Relaxed structures: P63/mmc CuScO2(10-10) on Pmc21 AlInN2(010) [wurtzite (10-10)]

2 cells of CuScO2(10-10) on 4 of AlInN2(010), with [1-210] along [10-1]; the film is strained by +0.9% and −4.2% in the plane and +1.4% along its normal. The learned potential PET-MAD placed the film on the substrate, for up to three pairs of terminations. DFT then relaxed up to 6 Å on each side of the interface, with the rest of the substrate held and the rest of the film rigid, and the same atoms of each slab alone.

The interface (32 Al, 28 Cu, 32 In, 64 N, 56 O and 28 Sc atoms), relaxed in r2SCAN+rVV10:
240
Lattice="3.288 5.3682 0 -9.8641 5.3682 0 0 0 56" pbc="T T F"
N -3.288 3.134 7.352
N 0 3.134 7.352
N -6.576 8.502 7.352
N -3.288 8.502 7.352
In -6.578 5.17 7.511
In -3.29 5.17 7.511
In -0.002 5.17 7.511
In -6.578 10.538 7.511
Al -1.644 2.661 8.136
Al -8.22 8.029 8.136
Al -4.932 8.029 8.136
Al -1.644 8.029 8.136
N -8.222 6.151 8.375
N -4.934 6.151 8.375
N -1.646 6.151 8.375
N 1.642 6.151 8.375
N -4.933 3.475 9.9
N -1.645 3.475 9.9
N 1.643 3.475 9.9
N -4.933 8.843 9.9
Al -8.22 5.346 10.115
Al -4.932 5.346 10.115
Al -1.644 5.346 10.115
Al 1.644 5.346 10.115
N -0.001 0.509 10.931
N -6.577 5.878 10.931
N -3.289 5.878 10.931
N -0.001 5.878 10.931
In -3.289 2.694 10.995
In -0.001 2.694 10.995
In -6.577 8.062 10.995
In -3.289 8.062 10.995
In -6.576 5.364 13.026
In -3.288 5.364 13.026
In 0 5.364 13.026
In -6.576 10.732 13.026
N -3.288 3.183 13.105
N 0 3.183 13.105
N -6.576 8.551 13.105
N -3.288 8.551 13.105
Al -1.644 2.673 13.969
Al -8.22 8.041 13.969
Al -4.932 8.041 13.969
Al -1.644 8.041 13.969
N -8.22 6.165 14.121
N -4.932 6.164 14.121
N -1.644 6.164 14.121
N 1.644 6.164 14.121
N -4.932 3.48 15.665
N -1.644 3.48 15.665
N 1.644 3.48 15.665
N -4.932 8.849 15.665
Al -8.22 5.357 15.817
Al -4.932 5.357 15.817
Al -1.644 5.357 15.817
Al 1.644 5.357 15.817
N 0 0.499 16.681
N -6.576 5.867 16.681
N -3.288 5.867 16.681
N 0 5.867 16.681
In -3.288 2.68 16.76
In 0 2.68 16.76
In -6.576 8.048 16.76
In -3.288 8.048 16.76
In -6.576 5.364 18.788
In -3.288 5.364 18.788
In 0 5.364 18.788
In -6.576 10.732 18.788
N -3.288 3.183 18.867
N 0 3.183 18.867
N -6.576 8.551 18.867
N -3.288 8.551 18.867
Al -1.644 2.673 19.731
Al -8.22 8.041 19.731
Al -4.932 8.041 19.731
Al -1.644 8.041 19.731
N -8.22 6.165 19.883
N -4.932 6.164 19.883
N -1.644 6.164 19.883
N 1.644 6.164 19.883
N -4.932 3.48 21.427
N -1.644 3.48 21.427
N 1.644 3.48 21.427
N -4.932 8.849 21.427
Al -8.22 5.357 21.579
Al -4.932 5.357 21.579
Al -1.644 5.357 21.579
Al 1.644 5.357 21.579
N 0 0.499 22.443
N -6.576 5.867 22.443
N -3.288 5.867 22.443
N 0 5.867 22.443
In -3.288 2.68 22.522
In 0 2.68 22.522
In -6.576 8.048 22.522
In -3.288 8.048 22.522
In -0.001 0.013 24.562
N -3.292 3.204 24.622
N -0.006 3.191 24.614
In -6.583 5.368 24.551
In -3.283 5.392 24.592
In -0.001 5.377 24.558
N -6.578 8.569 24.618
N -3.287 8.556 24.62
Al 1.637 2.673 25.43
Al -4.928 8.048 25.449
Al -1.651 2.671 25.452
Al -1.644 8.045 25.476
N -4.968 6.182 25.65
N -8.215 6.175 25.656
N -1.615 6.168 25.674
N 1.643 6.168 25.652
N 1.628 3.49 27.145
N -4.942 3.517 27.17
N -1.641 3.463 27.169
N -4.924 8.883 27.157
Al -1.611 5.336 27.441
Al -8.238 5.381 27.406
Al -4.946 5.393 27.397
Al 1.642 5.363 27.4
In -6.577 7.969 28.038
In 0.003 2.54 28.1
In -3.304 2.56 28.111
N -3.284 5.907 28.083
N -0.007 0.46 28.23
In -3.287 7.998 28.188
N 0.053 5.798 28.278
N -6.637 5.904 28.31
O -6.662 3.723 30.074
O -1.712 4.7 30.095
Cu -3.345 5.563 30.126
O -3.418 2.366 30.254
O -4.842 6.599 30.341
Cu -5.018 3.137 30.637
Sc -6.574 5.719 30.674
Sc -0.099 5.696 30.671
Sc -1.753 3.071 31.167
Sc -4.938 8.374 31.155
O -1.682 1.111 31.849
O -8.283 4.965 31.847
O -6.721 7.575 31.824
Cu -0.047 0.362 31.923
Cu 1.572 3.034 31.904
O 0.013 3.888 31.887
O -0.91 6.232 32.742
Cu -4.171 4.442 32.758
O -5.802 5.218 32.767
Cu -2.518 7.047 32.787
O -2.574 3.575 32.917
O -4.125 7.894 32.916
Sc -2.533 1.649 33.735
Sc -7.477 4.448 33.74
Sc -5.854 7.054 33.742
Sc -0.857 4.407 33.755
Cu 0.74 1.702 34.686
O -0.859 2.515 34.688
Cu 2.409 4.395 34.69
O 0.797 5.197 34.715
O -7.508 6.277 34.709
O -5.861 8.943 34.682
O -3.395 2.228 35.597
Cu -5 3.058 35.599
O -6.614 3.872 35.597
O -1.751 4.912 35.597
Cu -3.356 5.742 35.599
O -4.971 6.556 35.597
Sc -1.715 3.05 36.547
Sc -6.647 5.733 36.549
Sc -0.071 5.734 36.547
Sc -5.003 8.417 36.549
Cu -0.068 0.375 37.498
O -1.683 1.188 37.498
Cu 1.576 3.059 37.498
O -0.039 3.872 37.498
O -8.327 4.911 37.499
O -6.683 7.595 37.499
O -2.573 3.57 38.417
Cu -4.178 4.4 38.418
O -5.793 5.214 38.417
O -0.929 6.254 38.417
Cu -2.534 7.084 38.418
O -4.149 7.898 38.417
Sc -2.537 1.708 39.367
Sc -7.469 4.391 39.369
Sc -0.893 4.392 39.367
Sc -5.825 7.075 39.369
Cu 0.754 1.717 40.317
O -0.861 2.53 40.318
Cu 2.398 4.401 40.317
O 0.783 5.214 40.318
O -7.505 6.253 40.319
O -5.861 8.937 40.319
O -3.395 2.228 41.237
Cu -5 3.058 41.238
O -6.614 3.872 41.236
O -1.751 4.912 41.237
Cu -3.356 5.742 41.238
O -4.971 6.556 41.236
Sc -1.715 3.05 42.186
Sc -6.647 5.733 42.188
Sc -0.071 5.734 42.186
Sc -5.003 8.417 42.188
Cu -0.068 0.375 43.137
O -1.683 1.188 43.137
Cu 1.576 3.059 43.137
O -0.039 3.872 43.137
O -8.327 4.911 43.138
O -6.683 7.595 43.138
O -2.574 3.589 44.027
O -5.79 5.196 44.027
O -0.93 6.273 44.027
O -4.147 7.88 44.027
Cu -4.18 4.395 44.056
Cu -2.536 7.079 44.056
Sc -2.577 1.745 44.987
Sc -7.428 4.353 44.989
Sc -0.933 4.429 44.987
Sc -5.784 7.037 44.989
Cu 0.752 1.709 45.877
O -0.855 2.536 45.881
Cu 2.396 4.393 45.877
O 0.789 5.22 45.881
O -7.508 6.246 45.884
O -5.864 8.93 45.884
Cu -5.001 3.054 46.737
Cu -3.357 5.739 46.737
O -3.383 2.248 46.877
O -6.623 3.854 46.878
O -1.739 4.932 46.877
O -4.979 6.538 46.878
Sc -1.535 2.967 47.753
Sc 0.109 5.651 47.753
Sc -6.827 5.814 47.756
Sc -5.183 8.498 47.756
Cu -0.07 0.366 48.659
O -1.676 1.209 48.679
Cu 1.574 3.051 48.659
O -0.032 3.893 48.679
O -8.33 4.887 48.683
O -6.686 7.572 48.683

The strained slab of P63/mmc CuScO2(10-10) alone (28 Cu, 56 O and 28 Sc atoms), relaxed in r2SCAN+rVV10:
112
Lattice="3.288 5.3682 0 -9.8641 5.3682 0 0 0 32" pbc="T T F"
O -3.406 2.218 6.685
Cu -5.007 3.064 6.747
O -6.611 3.905 6.688
O -1.764 4.903 6.686
Cu -3.367 5.744 6.747
O -4.969 6.59 6.686
Sc -1.906 3.146 7.612
Sc -6.469 5.662 7.613
Sc -0.262 5.83 7.612
Sc -4.824 8.346 7.613
O -1.695 1.18 8.485
O -0.05 3.865 8.484
O -8.325 4.943 8.485
O -6.681 7.628 8.485
Cu -0.078 0.378 8.624
Cu 1.567 3.063 8.623
O -2.585 3.577 9.484
Cu -4.187 4.405 9.483
O -5.79 5.231 9.485
O -0.942 6.261 9.484
Cu -2.545 7.086 9.487
O -4.146 7.915 9.485
Sc -2.498 1.679 10.376
Sc -7.522 4.445 10.377
Sc -0.854 4.363 10.376
Sc -5.879 7.129 10.378
Cu 0.744 1.719 11.3
O -0.861 2.522 11.337
Cu 2.389 4.404 11.301
O 0.783 5.206 11.337
O -7.515 6.285 11.338
O -5.871 8.97 11.339
O -3.4 2.239 12.232
Cu -5.006 3.07 12.233
O -6.62 3.884 12.232
O -1.756 4.923 12.232
Cu -3.362 5.754 12.233
O -4.976 6.568 12.232
Sc -1.72 3.061 13.182
Sc -6.652 5.744 13.184
Sc -0.077 5.745 13.182
Sc -5.008 8.428 13.184
Cu -0.073 0.386 14.133
O -1.688 1.2 14.133
Cu 1.571 3.07 14.133
O -0.044 3.884 14.133
O -8.332 4.923 14.134
O -6.688 7.607 14.134
O -2.578 3.581 15.052
Cu -4.184 4.412 15.053
O -5.798 5.226 15.052
O -0.934 6.265 15.052
Cu -2.54 7.096 15.053
O -4.154 7.91 15.052
Sc -2.543 1.719 16.002
Sc -7.474 4.402 16.004
Sc -0.899 4.403 16.002
Sc -5.83 7.086 16.004
Cu 0.749 1.728 16.952
O -0.866 2.542 16.953
Cu 2.393 4.412 16.952
O 0.778 5.226 16.953
O -7.51 6.265 16.953
O -5.866 8.949 16.953
O -3.4 2.239 17.872
Cu -5.006 3.07 17.873
O -6.62 3.884 17.871
O -1.756 4.923 17.872
Cu -3.362 5.754 17.873
O -4.976 6.568 17.871
Sc -1.72 3.061 18.821
Sc -6.652 5.744 18.823
Sc -0.077 5.745 18.821
Sc -5.008 8.428 18.823
Cu -0.073 0.386 19.772
O -1.688 1.2 19.772
Cu 1.571 3.07 19.772
O -0.044 3.884 19.772
O -8.332 4.923 19.773
O -6.688 7.607 19.773
O -2.579 3.6 20.662
Cu -4.186 4.406 20.691
O -5.796 5.208 20.662
O -0.935 6.284 20.662
Cu -2.542 7.09 20.691
O -4.152 7.892 20.662
Sc -2.582 1.756 21.622
Sc -7.434 4.364 21.624
Sc -0.938 4.44 21.622
Sc -5.79 7.048 21.624
Cu 0.746 1.72 22.512
O -0.861 2.548 22.516
Cu 2.39 4.404 22.512
O 0.783 5.232 22.516
O -7.514 6.258 22.519
O -5.87 8.942 22.519
Cu -5.007 3.066 23.372
Cu -3.363 5.75 23.372
O -3.389 2.26 23.512
O -6.629 3.865 23.513
O -1.745 4.944 23.512
O -4.985 6.549 23.513
Sc -1.541 2.978 24.388
Sc 0.103 5.662 24.388
Sc -6.832 5.826 24.391
Sc -5.188 8.51 24.391
Cu -0.075 0.378 25.294
O -1.682 1.221 25.314
Cu 1.569 3.062 25.294
O -0.038 3.905 25.314
O -8.335 4.899 25.318
O -6.691 7.583 25.318
